Relaxed structures from a DFT study of randomly placed Mo vacancies in Al5Mo (R-3c); 6.2 per 100 lattice sites, or 38% of the Mo sites

They can include metastable forms, forms that only their symmetry keeps from distorting, and reference structures, such as a clean host or a free molecule. Many lattices were held, and may come from another functional. Learned potentials proposed many of the starting structures, and made any amorphous part.

A periodic cell (160 Al and 20 Mo atoms), relaxed in PBEsol with the lattice free:
180
Lattice="-9.7924 5.6853 8.7959 -9.8201 -5.666 -8.8397 0.0306 -11.3165 8.7953" pbc="T T T"
Al -11.354 -5.759 -6.641
Al -9.067 -4.3 -6.589
Al -9.836 -8.486 -4.501
Al -12.231 -4.312 -4.538
Al -9.808 -5.743 -4.383
Al -7.376 -4.21 -4.446
Al -8.244 -11.357 -2.253
Al -8.216 -8.514 -2.279
Al -5.753 -7.068 -2.252
Al -12.996 -5.614 -2.279
Al -10.594 -4.148 -2.25
Al -13.049 -2.905 -2.319
Al -15.444 -1.488 -2.27
Al -10.588 -9.972 -2.238
Al -13.043 -8.418 -2.209
Al -10.609 -7.207 -2.202
Al -8.192 -5.68 -2.246
Al -15.536 -4.21 -2.248
Al -5.864 -4.194 -2.15
Al -8.241 -2.801 -2.163
Al -5.668 -1.46 -2.192
Al -12.236 -9.895 -0.102
Al -7.301 -9.943 -0.123
Al -14.705 -5.657 -0.123
Al -4.895 -5.676 -0.087
Al -9.824 -5.642 -0.074
Al -12.287 -1.431 -0.053
Al -2.439 -1.42 -0.084
Al -17.155 -1.329 -0.141
Al -7.333 -1.35 -0.083
Al -9.805 -14.179 -0.04
Al -9.761 -11.436 0.016
Mo -14.675 -8.49 -0.029
Mo -4.883 -8.491 -0.004
Al -7.358 -7.155 -0.017
Al -12.296 -7.024 0.035
Mo -12.26 -4.258 -0.049
Mo -2.483 -4.23 -0.014
Al -14.636 -2.788 -0.041
Mo -4.879 -0.009 -0.007
Al -9.836 -2.845 0.061
Al -4.866 -2.796 0.073
Al -11.402 -11.276 2.143
Al -8.931 -9.788 2.087
Al -11.304 -8.471 2.134
Al -16.352 -5.539 2.142
Al -13.89 -4.231 2.131
Al -16.346 -2.792 2.091
Al -18.681 -1.392 2.127
Al -11.435 -14.086 2.192
Al -6.54 -14.103 2.2
Al -6.583 -11.32 2.181
Al -13.778 -9.803 2.168
Al -4.056 -9.842 2.199
Al -6.559 -8.556 2.151
Al -4.234 -7.073 2.191
Al -14.016 -7.024 2.155
Al -8.962 -7.015 2.185
Al -11.371 -5.616 2.17
Al -6.569 -5.583 2.177
Al -8.94 -4.299 2.213
Al -4.136 -4.31 2.165
Al -18.712 -4.185 2.161
Al -1.705 -2.916 2.207
Al -11.517 -2.803 2.201
Al -6.601 -2.794 2.169
Al -13.863 -1.308 2.23
Al -8.966 -1.316 2.154
Al -4.044 -1.343 2.209
Al -11.401 -0.051 2.177
Al -16.317 -0.042 2.198
Al -6.534 0.02 2.223
Al -13.954 1.413 2.203
Al -4.192 1.426 2.246
Al -8.959 -12.888 2.252
Al -14.681 -11.262 4.305
Al -9.779 -11.253 4.304
Al -4.9 -11.322 4.328
Al -17.095 -7.055 4.303
Al -12.292 -7.098 4.265
Al -2.477 -7.129 4.294
Al -14.685 -2.798 4.295
Al -9.775 -2.772 4.314
Al -4.887 -2.822 4.337
Al -12.236 1.489 4.295
Mo -4.88 -14.131 4.378
Al -12.218 -12.669 4.401
Mo -17.124 -9.88 4.367
Mo -12.248 -9.862 4.372
Mo -7.334 -9.912 4.373
Mo -2.443 -9.917 4.39
Al -9.779 -8.526 4.401
Al -7.288 -7.08 4.37
Mo -14.686 -5.653 4.375
Mo -4.883 -5.667 4.404
Al -17.078 -4.203 4.403
Al -12.28 -4.247 4.417
Al -7.281 -4.207 4.441
Mo -7.316 -1.422 4.404
Mo -2.441 -1.449 4.388
Al -9.754 0.034 4.405
Al -7.391 1.393 4.383
Al -7.316 -12.709 4.465
Al -14.705 -8.466 4.453
Al -4.91 -8.482 4.467
Al -2.497 -4.247 4.451
Al -4.895 -0.04 4.478
Al -14.684 0.094 4.48
Al -18.008 -11.189 6.542
Al -17.954 -8.4 6.542
Al -0.822 -7.059 6.531
Al -10.616 -6.946 6.502
Al -3.205 -5.752 6.545
Al -13.024 -5.715 6.54
Al -15.37 -4.143 6.549
Al -10.626 -4.143 6.541
Al -12.926 0.043 6.548
Al -10.563 -12.716 6.576
Al -13.091 -11.316 6.582
Al -8.261 -11.25 6.584
Al -3.282 -11.282 6.59
Al -10.684 -10 6.602
Al -0.839 -9.954 6.599
Al -15.545 -9.934 6.59
Al -5.779 -9.916 6.601
Al -13.021 -8.489 6.584
Al -3.205 -8.507 6.6
Al -8.168 -8.442 6.585
Al -15.529 -6.976 6.581
Al -8.254 -5.62 6.567
Al -5.565 -4.293 6.62
Al -8.244 -2.816 6.589
Al -13.029 -2.667 6.57
Al -5.768 -1.467 6.634
Al -10.618 -1.403 6.595
Al -10.58 1.456 6.571
Al -8.124 2.736 6.609
Al -13.077 2.81 6.57
Al -10.542 4.25 6.564
Al -5.781 -7.013 6.666
Al -8.09 -0.048 6.661
Al -14.706 -8.465 8.72
Al -9.852 -8.455 8.675
Al -7.259 -4.323 8.709
Al -12.275 -4.207 8.705
Mo -14.698 -11.29 8.772
Al -17.151 -9.868 8.824
Al -7.308 -9.855 8.842
Al -4.84 -8.519 8.779
Mo -17.115 -7.054 8.772
Mo -2.421 -7.067 8.784
Mo -12.27 -7.047 8.784
Al -9.829 -5.661 8.8
Al -14.665 -5.62 8.844
Al -12.288 -1.339 8.848
Al -9.812 0.06 8.781
Al -9.808 2.868 8.836
Al -12.285 -9.874 8.857
Al -2.429 -9.915 8.868
Al -4.797 -5.634 8.878
Al -7.328 -1.501 8.869
Al -9.028 -9.862 10.908
Al -11.355 -8.415 10.947
Al -8.879 -7.139 10.941
Al -8.871 -4.23 10.915
Al -11.272 -2.805 10.928
Al -6.465 -8.454 11.048
Al -13.846 -7.087 10.981
Al -4.064 -7.139 11.018
Al -6.521 -5.755 11.007
Al -11.451 -5.565 10.953
Al -6.498 -2.952 10.978
Al -8.952 -1.318 11.005
Al -11.361 0.05 11.021
Al -9.764 -5.65 13.11
Mo -9.78 -8.456 13.165
Al -12.22 -7.031 13.231
Al -9.745 -2.887 13.183
Al -7.366 -7.041 13.263
Mo -9.773 -5.645 17.559

A periodic cell (160 Al and 20 Mo atoms), relaxed in PBEsol with the lattice free:
180
Lattice="7.3279 -7.0902 8.8242 12.2435 -1.3703 -8.8112 7.3553 9.8943 8.7753" pbc="T T T"
Al 13.045 -0.037 -6.669
Al 10.72 -1.427 -6.644
Al 9.766 -0.009 -4.479
Al 14.642 0.111 -4.495
Al 12.233 -1.4 -4.368
Al 14.635 2.927 -4.325
Al 13.863 -4.182 -2.176
Al 11.439 -2.887 -2.172
Al 16.196 -2.803 -2.216
Al 9.033 -1.437 -2.177
Al 13.852 -1.342 -2.228
Al 6.533 0.065 -2.203
Al 11.396 0.088 -2.227
Al 16.243 0.102 -2.235
Al 8.995 1.397 -2.228
Al 13.844 1.435 -2.154
Al 11.483 2.826 -2.234
Al 16.402 2.859 -2.25
Al 16.362 -5.559 -2.147
Al 13.766 4.234 -2.137
Al 7.345 -1.417 -0.063
Al 17.154 -1.374 -0.082
Al 9.746 2.805 -0.082
Al 17.111 7.053 -0.104
Al 14.616 -5.713 -0.049
Mo 12.221 -4.255 0.047
Al 12.224 -1.402 -0.042
Mo 14.687 -0.064 0.036
Mo 4.924 0.044 -0.035
Mo 9.79 -0.041 0.01
Al 17.127 1.436 0.021
Al 14.742 2.789 -0.018
Mo 17.138 4.254 -0.016
Al 19.579 5.631 0.04
Al 17.066 -7.049 0.058
Al 9.8 -2.857 0.087
Al 14.596 -2.822 0.055
Al 7.369 1.363 0.085
Al 12.227 1.366 0.051
Al 14.737 5.658 0.057
Al 17.896 -2.94 2.139
Al 13.013 2.886 2.149
Al 10.539 4.199 2.137
Al 20.513 7.114 2.15
Al 15.407 -7.027 2.188
Al 18.046 -5.695 2.214
Al 15.531 -4.334 2.168
Al 20.385 -4.213 2.189
Al 8.101 -2.868 2.216
Al 12.993 -2.83 2.233
Al 15.595 -1.474 2.174
Al 5.688 -1.322 2.187
Al 10.67 -1.332 2.201
Al 20.535 -1.246 2.211
Al 8.213 -0.097 2.2
Al 3.283 0.001 2.191
Al 13.133 -0.04 2.244
Al 18.011 -0.048 2.183
Al 15.4 1.388 2.228
Al 5.621 1.527 2.192
Al 10.518 1.477 2.172
Al 20.316 1.457 2.204
Al 8.095 2.93 2.183
Al 17.94 2.911 2.233
Al 3.25 2.982 2.226
Al 15.465 4.16 2.206
Al 20.449 4.197 2.219
Al 12.983 5.58 2.153
Al 17.942 5.682 2.167
Al 15.626 7.186 2.191
Al 12.99 -5.617 2.258
Al 10.589 -4.326 2.271
Al 12.266 -7.112 4.342
Al 9.775 -2.761 4.339
Al 19.567 -2.751 4.314
Al 7.36 1.411 4.311
Al 12.213 1.425 4.316
Al 17.117 1.37 4.315
Al 22.084 1.382 4.289
Al 9.766 5.695 4.326
Al 14.708 5.718 4.297
Al 19.637 5.687 4.31
Mo 14.672 -5.682 4.423
Al 17.103 -4.245 4.423
Al 14.708 -2.86 4.401
Al 4.909 -2.815 4.366
Mo 7.317 -1.384 4.376
Mo 12.223 -1.417 4.407
Mo 17.147 -1.437 4.377
Mo 9.776 2.852 4.405
Al 7.397 4.295 4.42
Al 12.166 4.299 4.402
Mo 12.264 7.097 4.379
Mo 17.19 7.098 4.401
Al 14.724 8.498 4.446
Al 7.332 -4.183 4.485
Al 12.303 -4.222 4.501
Al 14.683 -0.1 4.473
Al 4.855 0.014 4.464
Al 9.791 0.032 4.469
Al 19.538 0.033 4.482
Al 22.079 4.203 4.496
Al 17.185 4.304 4.457
Al 13.875 1.539 6.514
Al 6.458 2.779 6.539
Al 11.466 2.821 6.549
Al 13.969 4.24 6.522
Al 11.468 8.552 6.541
Al 11.376 -5.724 6.558
Al 6.503 -5.61 6.62
Al 9.079 -4.273 6.599
Al 11.424 -2.831 6.609
Al 6.402 -2.733 6.648
Al 16.322 -2.74 6.644
Al 18.755 -1.496 6.616
Al 23.538 -1.542 6.557
Al 8.929 -1.441 6.594
Al 21.223 -0.095 6.586
Al 6.533 0.03 6.579
Al 11.502 0.004 6.592
Al 16.33 0.009 6.585
Al 8.964 1.489 6.599
Al 18.729 1.529 6.569
Al 23.688 1.455 6.583
Al 21.234 2.685 6.579
Al 16.325 2.786 6.558
Al 18.915 4.224 6.598
Al 9.044 4.271 6.61
Al 6.495 5.664 6.58
Al 16.276 5.669 6.57
Al 11.373 5.763 6.579
Al 13.837 7.045 6.577
Al 8.898 7.089 6.621
Al 14.03 -4.229 6.687
Al 13.851 -1.547 6.665
Al 9.825 0.04 8.748
Al 19.575 0.021 8.728
Al 14.667 0.079 8.71
Al 12.256 4.268 8.706
Al 9.88 8.494 8.737
Al 7.406 -4.202 8.761
Al 12.205 -4.249 8.759
Mo 9.802 -2.747 8.787
Mo 22.019 1.343 8.81
Mo 7.353 1.429 8.773
Mo 17.159 1.404 8.798
Mo 12.265 1.456 8.753
Al 9.806 2.857 8.836
Al 14.706 2.858 8.781
Al 7.331 4.218 8.755
Al 17.136 4.23 8.777
Mo 9.795 5.705 8.784
Mo 14.676 5.69 8.761
Al 12.249 7.09 8.826
Al 9.843 -5.59 8.857
Al 12.217 -1.393 8.861
Al 17.092 -1.366 8.867
Al 7.393 -1.349 8.871
Al 19.572 2.801 8.851
Al 13.06 -2.881 10.966
Al 15.373 -1.396 10.97
Al 13.084 0.025 10.969
Al 18.024 0.011 10.991
Al 20.453 1.31 10.998
Al 10.709 1.359 10.983
Al 15.574 1.412 11.009
Al 17.853 2.848 11.03
Al 12.98 2.851 10.976
Al 10.611 4.284 10.973
Al 15.492 4.294 11
Al 13.056 5.583 10.979
Al 10.612 7.05 11.027
Al 10.552 -1.39 11.05
Al 12.287 -1.459 13.113
Mo 14.683 0.033 13.211
Al 14.643 2.836 13.15
Al 12.26 1.344 13.291
Al 17.123 1.383 13.261
Al 16.277 2.882 15.448
Al 13.933 1.483 15.471

A periodic cell (160 Al and 20 Mo atoms), relaxed in PBEsol with the lattice free:
180
Lattice="-9.8035 2.8261 -8.8134 2.459 -9.9141 -8.8298 -12.2374 -7.0425 8.8018" pbc="T T T"
Al -9.011 -7.173 -15.494
Al -12.261 -9.933 -13.267
Mo -9.793 -8.532 -13.253
Mo -4.914 -8.474 -13.262
Al -9.763 -5.712 -13.269
Al -7.363 -7.086 -13.182
Mo -7.362 -4.246 -13.243
Al -10.578 -7.048 -11.055
Al -13.025 -11.345 -10.998
Al -5.731 -9.876 -11.024
Al -10.718 -9.833 -11.012
Al -13.135 -8.587 -11.006
Al -8.245 -8.508 -11.033
Al -3.287 -8.489 -11.009
Al -5.632 -7.076 -11.023
Al -8.145 -5.618 -10.967
Al -10.583 -4.275 -11.027
Al -5.68 -4.32 -11.017
Al -8.098 -2.885 -10.995
Al -14.697 -11.305 -8.864
Al -9.754 -11.328 -8.937
Al -7.335 -7.086 -8.9
Al -2.407 -7.051 -8.881
Al -12.284 -6.999 -8.933
Al -9.805 -2.778 -8.858
Al -17.165 -12.676 -8.767
Al -12.177 -12.738 -8.775
Mo -7.4 -9.882 -8.821
Al -4.932 -8.513 -8.756
Al 0.043 -8.487 -8.823
Al -9.802 -8.424 -8.767
Al -12.267 -4.171 -8.795
Al -4.915 -2.783 -8.827
Mo -12.255 -1.405 -8.792
Mo -7.373 -1.391 -8.834
Al -9.798 -0.007 -8.759
Al -14.679 -8.541 -8.719
Al -7.345 -4.201 -8.736
Al -16.211 -14.148 -6.687
Al -9.011 -12.716 -6.652
Al -1.575 -11.317 -6.661
Al -11.413 -11.156 -6.657
Al -11.448 -8.386 -6.655
Al -4.023 -7.098 -6.657
Al -6.46 -5.683 -6.673
Al -14.015 -4.279 -6.666
Al -18.913 -12.711 -6.645
Al -13.819 -12.748 -6.638
Al -16.235 -11.314 -6.597
Al -6.526 -11.252 -6.632
Al -18.75 -9.947 -6.64
Al -9.007 -9.931 -6.635
Al -3.987 -9.946 -6.629
Al -16.344 -8.518 -6.594
Al -1.644 -8.542 -6.633
Al -6.61 -8.434 -6.625
Al -13.838 -7.015 -6.615
Al 0.772 -7.044 -6.6
Al -8.957 -6.935 -6.65
Al -1.641 -5.768 -6.591
Al -16.291 -5.732 -6.649
Al -11.436 -5.61 -6.611
Al -4.079 -4.261 -6.621
Al -9.101 -4.23 -6.638
Al -11.354 -2.805 -6.566
Al -6.475 -2.777 -6.556
Al -13.832 -1.504 -6.59
Al -8.932 -1.472 -6.572
Al -11.435 -0.081 -6.581
Al -6.558 0.019 -6.61
Al -8.95 1.487 -6.62
Al -13.827 -9.961 -6.525
Al -4.043 -1.462 -6.518
Al -17.201 -12.738 -4.507
Al -12.193 -12.654 -4.505
Al -7.312 -12.727 -4.501
Al -19.595 -8.476 -4.486
Al -9.741 -8.473 -4.483
Al -4.913 -8.527 -4.472
Al -12.314 -4.27 -4.47
Al -7.41 -4.268 -4.516
Al -17.162 -4.227 -4.468
Al -2.45 -4.193 -4.48
Al -9.79 0.059 -4.466
Al -14.71 -14.124 -4.421
Al -9.734 -14.11 -4.367
Mo -9.75 -11.319 -4.415
Mo -4.921 -11.321 -4.443
Al -2.447 -10 -4.39
Al -17.174 -9.875 -4.357
Al -7.335 -9.898 -4.351
Al -14.724 -8.427 -4.416
Mo -12.241 -7.102 -4.386
Mo -7.333 -7.067 -4.402
Mo -17.176 -7.044 -4.436
Al -9.817 -5.698 -4.372
Al -4.943 -5.655 -4.396
Al -14.723 -5.64 -4.399
Al 0.017 -5.642 -4.351
Mo -14.718 -2.824 -4.415
Al -4.92 0.049 -4.419
Al -12.138 -9.849 -4.345
Al -12.264 -1.41 -4.328
Al -7.319 -1.359 -4.321
Al -2.398 -1.416 -4.324
Al -10.646 -15.613 -2.293
Al -13.021 -14.132 -2.285
Al -15.528 -12.629 -2.267
Al -3.168 -8.355 -2.322
Al -10.639 -4.157 -2.271
Al -5.772 -4.124 -2.274
Al -8.203 -2.889 -2.267
Al -10.476 -1.432 -2.266
Al -8.072 -14.136 -2.222
Al -10.663 -12.728 -2.245
Al -5.687 -12.703 -2.232
Al -8.148 -11.384 -2.231
Al -13.129 -11.306 -2.238
Al -15.519 -9.883 -2.181
Al -10.458 -9.911 -2.218
Al -5.595 -9.879 -2.193
Al -13.176 -8.475 -2.175
Al -17.962 -8.391 -2.201
Al -8.083 -8.425 -2.187
Al -10.623 -7.156 -2.211
Al -20.459 -7.126 -2.234
Al -15.581 -7.071 -2.176
Al -5.657 -7.143 -2.187
Al -13.011 -5.716 -2.207
Al -17.909 -5.6 -2.207
Al -8.137 -5.611 -2.223
Al -3.263 -5.607 -2.247
Al -15.571 -4.162 -2.219
Al -0.913 -4.203 -2.237
Al -17.981 -2.88 -2.205
Al -13.042 -2.858 -2.236
Al -3.363 -2.826 -2.193
Al -0.725 -1.375 -2.224
Al -3.327 0.049 -2.198
Al -5.667 -1.33 -2.115
Al -9.793 -14.142 -0.094
Al -12.17 -9.942 -0.105
Al -7.342 -9.944 -0.071
Al -19.622 -5.655 -0.086
Al -14.672 -5.593 -0.085
Al -9.799 -5.634 -0.072
Al -4.914 -5.618 -0.079
Al -2.398 -1.445 -0.071
Mo -12.198 -12.714 -0.017
Mo -7.334 -12.717 -0.024
Al -14.653 -11.322 0.028
Al -9.769 -11.334 0.039
Mo -9.763 -8.493 -0.022
Al -12.193 -7.073 0.037
Mo -12.235 -4.25 -0.009
Mo -22.008 -4.215 -0.018
Mo -7.337 -4.217 0.005
Al -9.797 -2.826 -0.008
Al -7.419 -1.419 -0.044
Al -17.154 -7.053 0.073
Al -7.366 -7.034 0.064
Al -4.894 -2.883 0.06
Al -11.439 -8.539 2.146
Al -11.482 -11.315 2.181
Al -8.963 -9.86 2.193
Al -13.884 -9.801 2.164
Al -13.88 -7.066 2.183
Al -9.064 -7.057 2.194
Al -16.231 -5.636 2.175
Al -11.433 -5.587 2.209
Al -6.495 -5.644 2.179
Al -13.858 -4.315 2.228
Al -8.944 -4.261 2.189
Al -6.556 -2.783 2.194
Al -12.175 -7.077 4.328
Mo -12.208 -9.879 4.379
Mo -9.815 -5.625 4.384
Al -7.347 -4.247 4.435
Al -9.792 -8.472 4.453
Al -10.561 -6.993 6.622
